Relaxed surfaces of ScZnGaO4 (P2/m)

Miller indices refer to the conventional cell with roughly a = 5.7 Å, b = 3.3 Å, c = 8.8 Å, beta = 102.4°. A slab's termination, or an adsorbate's site, needn't be the most stable one. Unless it was free, the lattice is the bulk crystal's, which may come from another functional.

A (001) slab (4 Ga, 16 O, 4 Sc and 4 Zn atoms), relaxed in r2SCAN:
28
Lattice="3.2497 0 0 0 5.6697 0 0 0 30.2088" pbc="T T F"
O 1.625 2.944 7.47
O 0 5.604 7.46
Zn 0 1.919 7.803
Ga 1.625 4.73 7.873
O 0 1.845 9.827
O 1.625 4.779 9.774
Sc 1.625 2.827 10.75
Sc 0 0.022 10.868
O 0 3.772 11.743
O 1.625 0.973 11.896
Zn 0 3.745 13.711
Ga 1.625 0.936 13.849
O 0 0.02 14
O 1.625 2.768 14.196
O 1.625 0.915 16.013
O 0 3.664 16.208
Ga 1.625 2.747 16.36
Zn 0 5.608 16.498
O 1.625 2.711 18.313
O 0 5.581 18.466
Sc 0 3.661 19.341
Sc 1.625 0.856 19.458
O 0 1.838 20.382
O 1.625 4.574 20.435
Ga 1.625 4.623 22.336
Zn 0 1.765 22.406
O 1.625 0.739 22.739
O 0 3.749 22.748
